Relaxed surfaces of PtRh2Sn4 (C2/m)

Miller indices refer to the conventional cell with roughly a = 12.7 Å, b = 4.2 Å, c = 5.4 Å, beta = 105.0°. A slab's termination, or an adsorbate's site, needn't be the most stable one. Unless it was free, the lattice is the bulk crystal's, which may come from another functional.

A (20-1) slab (3 Pt, 6 Rh and 12 Sn atoms), relaxed in r2SCAN:
21
Lattice="4.2094 0 0 2.1047 7.3531 0 0 0 27.566" pbc="T T F"
Sn 2.105 0.036 7.322
Sn 2.105 4.593 8.574
Rh 4.209 0.139 8.875
Pt 4.209 2.961 9.293
Rh 4.209 5.759 9.751
Sn 2.105 1.398 10.037
Sn 2.105 6.35 11.328
Sn 4.209 4.013 11.762
Sn 2.105 1.573 12.933
Rh 2.105 4.57 13.422
Pt 0 0 13.783
Rh 4.209 2.783 14.144
Sn 4.209 5.78 14.633
Sn 2.105 3.34 15.804
Sn 4.209 1.003 16.238
Sn 4.209 5.955 17.529
Rh 2.105 1.594 17.815
Pt 2.105 4.392 18.273
Rh 2.105 7.214 18.691
Sn 4.209 2.76 18.992
Sn 4.209 7.317 20.244

A (001) slab (3 Pt, 6 Rh and 12 Sn atoms), relaxed in r2SCAN:
21
Lattice="4.2094 0 0 2.1047 6.3085 0 0 0 28.3882" pbc="T T F"
Sn 2.105 1.965 7.336
Rh 4.209 3.579 7.297
Sn 2.105 5.167 7.811
Pt 4.209 1.297 8.881
Sn 4.209 3.834 9.894
Sn 2.105 0.741 10.633
Rh 2.105 5.363 10.592
Sn 2.105 2.969 12.496
Rh 4.209 4.688 12.459
Sn 2.105 6.236 13.197
Pt 4.209 2.407 14.194
Sn 4.209 4.886 15.191
Rh 4.209 0.126 15.929
Sn 2.105 1.845 15.892
Sn 2.105 4.073 17.755
Rh 4.209 5.76 17.796
Sn 4.209 0.98 18.494
Pt 4.209 3.517 19.507
Sn 4.209 5.955 20.577
Rh 4.209 1.235 21.091
Sn 2.105 2.849 21.053

A (510) slab (5 Pt, 10 Rh and 20 Sn atoms), relaxed in r2SCAN:
35
Lattice="5.4273 0 0 -1.3989 12.1894 0 0 0 23.3775" pbc="T T F"
Sn 2.361 6.174 7.126
Sn -0.062 3.571 7.238
Rh -0.388 6.19 7.409
Rh 1.314 8.616 7.508
Sn 4.113 8.68 7.59
Pt 4.064 1.218 7.702
Sn 1.206 11.25 7.679
Sn 2.491 2.505 9.322
Sn -1.13 12.105 9.337
Rh 1.393 4.991 9.368
Pt 2.694 9.859 9.575
Sn 4.094 5.221 9.691
Rh -0.266 2.754 9.85
Sn 1.106 7.614 9.901
Sn 4.205 8.461 11.427
Rh 1.466 1.245 11.465
Sn 1.157 10.953 11.46
Pt 2.629 6.209 11.689
Sn 4.102 1.465 11.918
Rh 3.793 11.173 11.912
Sn 1.054 3.956 11.951
Sn 4.153 4.804 13.477
Rh 0.098 9.663 13.528
Sn 1.165 7.197 13.686
Pt 2.565 2.558 13.802
Sn 0.962 0.312 14.041
Rh 3.865 7.426 14.01
Sn 2.767 9.912 14.056
Sn 4.053 1.168 15.699
Pt 1.195 11.199 15.675
Sn 1.145 3.737 15.788
Rh 3.945 3.802 15.869
Rh 0.219 6.228 15.969
Sn -0.107 8.847 16.139
Sn 2.898 6.243 16.252

A (10-1) slab (4 Pt, 8 Rh and 16 Sn atoms), relaxed in r2SCAN:
28
Lattice="4.2094 0 0 0 12.5807 0 0 0 24.9836" pbc="T T F"
Sn 0 2.568 7.517
Sn 0 6.792 7.536
Rh 2.105 8.313 8.073
Pt 2.105 5.575 8.696
Rh 2.105 2.8 8.982
Sn 0 9.668 9.108
Sn 2.105 0.257 9.773
Sn 0 4.421 9.984
Sn 2.105 7.587 10.543
Rh 0 1.811 10.63
Pt 0 11.552 10.979
Rh 0 8.774 11.795
Sn 2.105 2.767 11.935
Sn 2.105 10.346 12.354
Sn 0 5.689 12.63
Sn 0 0.687 13.048
Rh 2.105 7.262 13.188
Pt 2.105 4.484 14.004
Rh 2.105 1.643 14.353
Sn 0 8.448 14.441
Sn 2.105 11.614 14.999
Sn 0 3.197 15.21
Sn 2.105 6.367 15.876
Rh 0 0.655 16.002
Pt 0 10.46 16.288
Rh 0 7.722 16.91
Sn 2.105 9.243 17.447
Sn 2.105 0.886 17.466
